Relaxed structures: P63/mmc BN(0001) on Pnma MgB4(100)

6 cells of BN(0001) on 1 of MgB4(100), with [1-100] along [010]; the film is strained by +1.0% and −1.5% in the plane and +0.4% along its normal. The learned potential PET-MAD placed the film on the substrate, for up to three pairs of terminations. DFT then relaxed up to 6 Å on each side of the interface, with the rest of the substrate held and the rest of the film rigid, and the same atoms of each slab alone.

The interface (100 B, 16 Mg and 36 N atoms), relaxed in r2SCAN+rVV10:
152
Lattice="4.3772 0 0 0 7.3931 0 0 0 53.76" pbc="T T F"
B 1.09 2.844 6.936
Mg 1.097 6.394 6.934
B 0.278 4.248 6.966
B 1.903 4.247 6.966
B 1.095 1.242 7.426
B 3.278 5.044 7.399
B 2.45 0.55 8.184
B 4.116 0.55 8.186
Mg 3.281 2.72 8.152
B 3.282 6.383 8.474
Mg 1.096 4.648 9.235
B 1.093 1.083 9.251
B 0.253 6.909 9.559
B 1.933 6.908 9.557
B 1.094 2.531 10.119
B 3.281 6.222 10.332
B 2.449 3.225 10.843
B 4.116 3.225 10.843
Mg 3.283 1.026 11.344
B 3.283 4.789 11.302
Mg 1.094 6.367 11.831
B 1.094 2.604 11.873
B 0.254 4.16 12.318
B 1.934 4.16 12.318
B 1.094 1.126 12.794
B 3.283 4.823 13.115
B 2.443 0.464 13.591
B 4.123 0.464 13.591
B 3.283 6.301 14.035
Mg 3.283 2.671 14.078
B 1.094 1.092 14.607
Mg 1.094 4.722 14.565
B 0.254 6.929 15.051
B 1.934 6.929 15.051
B 1.094 2.57 15.528
B 3.283 6.267 15.848
B 2.443 3.233 16.325
B 4.123 3.233 16.325
Mg 3.283 1.026 16.811
B 3.283 4.789 16.769
B 1.094 2.604 17.341
Mg 1.094 6.367 17.299
B 0.254 4.16 17.785
B 1.934 4.16 17.785
B 1.094 1.126 18.261
B 3.283 4.823 18.582
B 2.443 0.464 19.058
B 4.123 0.464 19.058
Mg 3.283 2.671 19.545
B 3.283 6.301 19.503
Mg 1.094 4.722 20.032
B 1.094 1.092 20.075
B 0.254 6.929 20.519
B 1.934 6.929 20.519
B 1.094 2.57 20.995
B 3.283 6.267 21.316
B 2.443 3.233 21.792
B 4.123 3.233 21.792
B 3.283 4.789 22.236
Mg 3.283 1.026 22.279
B 1.095 2.632 22.822
Mg 1.095 6.344 22.919
B 0.258 4.179 23.252
B 1.931 4.179 23.252
B 1.098 1.194 23.785
B 3.284 4.862 23.997
B 2.444 0.494 24.555
B 4.131 0.494 24.555
Mg 3.288 2.755 24.879
B 3.287 6.314 24.878
B 1.099 1.044 25.628
B 0.263 6.866 25.915
B 1.937 6.867 25.917
Mg 1.105 4.764 26.372
B 3.289 6.114 26.669
B 1.104 2.314 26.815
B 2.498 3.061 27.224
B 4.088 3.064 27.228
B 3.294 4.492 27.189
Mg 3.299 0.905 27.422
N 3.359 0.677 30.069
B 0.445 0.672 30.193
N 1.171 6.828 30.177
B 2.622 6.818 30.17
N 1.171 1.899 30.326
B 2.62 1.913 30.288
B 0.432 5.593 30.266
N 3.358 5.599 30.295
B 0.431 3.135 30.368
N 3.359 3.129 30.436
N 1.17 4.366 30.354
B 2.621 4.363 30.355
N 0.411 0.718 33.543
B 1.148 6.879 33.544
N 2.6 6.878 33.538
B 3.337 0.717 33.551
N 2.6 1.948 33.563
B 1.148 1.951 33.56
N 0.412 3.183 33.573
B 3.337 3.181 33.568
B 1.148 4.415 33.566
N 2.6 4.413 33.569
N 0.411 5.647 33.552
B 3.337 5.645 33.552
B 0.467 0.754 36.819
N 3.393 0.754 36.818
N 1.204 1.986 36.818
B 2.655 1.986 36.819
B 0.467 3.219 36.819
N 3.393 3.218 36.818
N 1.204 4.451 36.818
B 2.655 4.451 36.819
B 0.467 5.683 36.819
N 3.393 5.683 36.818
N 1.204 6.915 36.818
B 2.655 6.915 36.819
N 0.462 0.756 40.065
B 3.388 0.756 40.065
B 1.199 1.988 40.065
N 2.651 1.988 40.065
N 0.462 3.221 40.065
B 3.388 3.221 40.065
B 1.199 4.453 40.065
N 2.651 4.453 40.065
N 0.462 5.685 40.065
B 3.388 5.685 40.065
B 1.199 6.917 40.065
N 2.651 6.917 40.065
B 0.472 0.741 43.416
N 3.397 0.741 43.415
N 1.209 1.973 43.415
B 2.661 1.973 43.416
B 0.472 3.205 43.416
N 3.397 3.205 43.415
N 1.209 4.438 43.415
B 2.661 4.438 43.416
B 0.472 5.67 43.416
N 3.397 5.67 43.415
N 1.209 6.902 43.415
B 2.661 6.902 43.416
N 0.463 0.751 46.76
B 3.388 0.751 46.76
B 1.2 1.983 46.76
N 2.652 1.983 46.76
N 0.463 3.215 46.76
B 3.388 3.215 46.76
B 1.2 4.447 46.76
N 2.652 4.447 46.76
N 0.463 5.679 46.76
B 3.388 5.679 46.76
B 1.2 6.912 46.76
N 2.652 6.912 46.76

The strained slab of P63/mmc BN(0001) alone (36 B and 36 N atoms), relaxed in r2SCAN+rVV10:
72
Lattice="4.3772 0 0 0 7.3931 0 0 0 30.24" pbc="T T F"
B 0.487 0.758 6.806
N 3.412 0.758 6.807
N 1.223 1.99 6.807
B 2.675 1.99 6.806
B 0.486 3.222 6.806
N 3.412 3.222 6.807
N 1.223 4.454 6.807
B 2.675 4.454 6.806
B 0.487 5.686 6.807
N 3.411 5.686 6.807
N 1.223 6.919 6.807
B 2.675 6.919 6.806
N 0.451 0.763 10.134
B 3.377 0.763 10.134
B 1.188 1.995 10.134
N 2.64 1.995 10.134
N 0.451 3.227 10.134
B 3.376 3.227 10.134
B 1.188 4.459 10.134
N 2.639 4.459 10.134
N 0.451 5.691 10.134
B 3.377 5.691 10.134
B 1.188 6.923 10.134
N 2.64 6.924 10.134
B 0.456 0.77 13.494
N 3.381 0.77 13.492
N 1.193 2.002 13.492
B 2.644 2.002 13.494
B 0.456 3.234 13.494
N 3.381 3.234 13.492
N 1.193 4.466 13.492
B 2.644 4.466 13.494
B 0.456 5.699 13.494
N 3.381 5.698 13.492
N 1.193 6.931 13.492
B 2.644 6.931 13.494
N 0.451 0.772 16.739
B 3.376 0.772 16.74
B 1.188 2.004 16.74
N 2.639 2.004 16.739
N 0.451 3.236 16.739
B 3.376 3.236 16.74
B 1.188 4.469 16.74
N 2.639 4.469 16.739
N 0.451 5.701 16.739
B 3.376 5.701 16.74
B 1.188 6.933 16.74
N 2.639 6.933 16.739
B 0.461 0.757 20.091
N 3.386 0.757 20.09
N 1.198 1.989 20.09
B 2.65 1.989 20.091
B 0.461 3.221 20.091
N 3.386 3.221 20.09
N 1.198 4.453 20.09
B 2.65 4.453 20.091
B 0.461 5.685 20.091
N 3.386 5.685 20.09
N 1.198 6.918 20.09
B 2.65 6.918 20.091
N 0.452 0.766 23.434
B 3.377 0.766 23.434
B 1.189 1.999 23.434
N 2.64 1.999 23.434
N 0.452 3.231 23.434
B 3.377 3.231 23.434
B 1.189 4.463 23.434
N 2.64 4.463 23.434
N 0.452 5.695 23.434
B 3.377 5.695 23.434
B 1.189 6.927 23.434
N 2.64 6.927 23.434
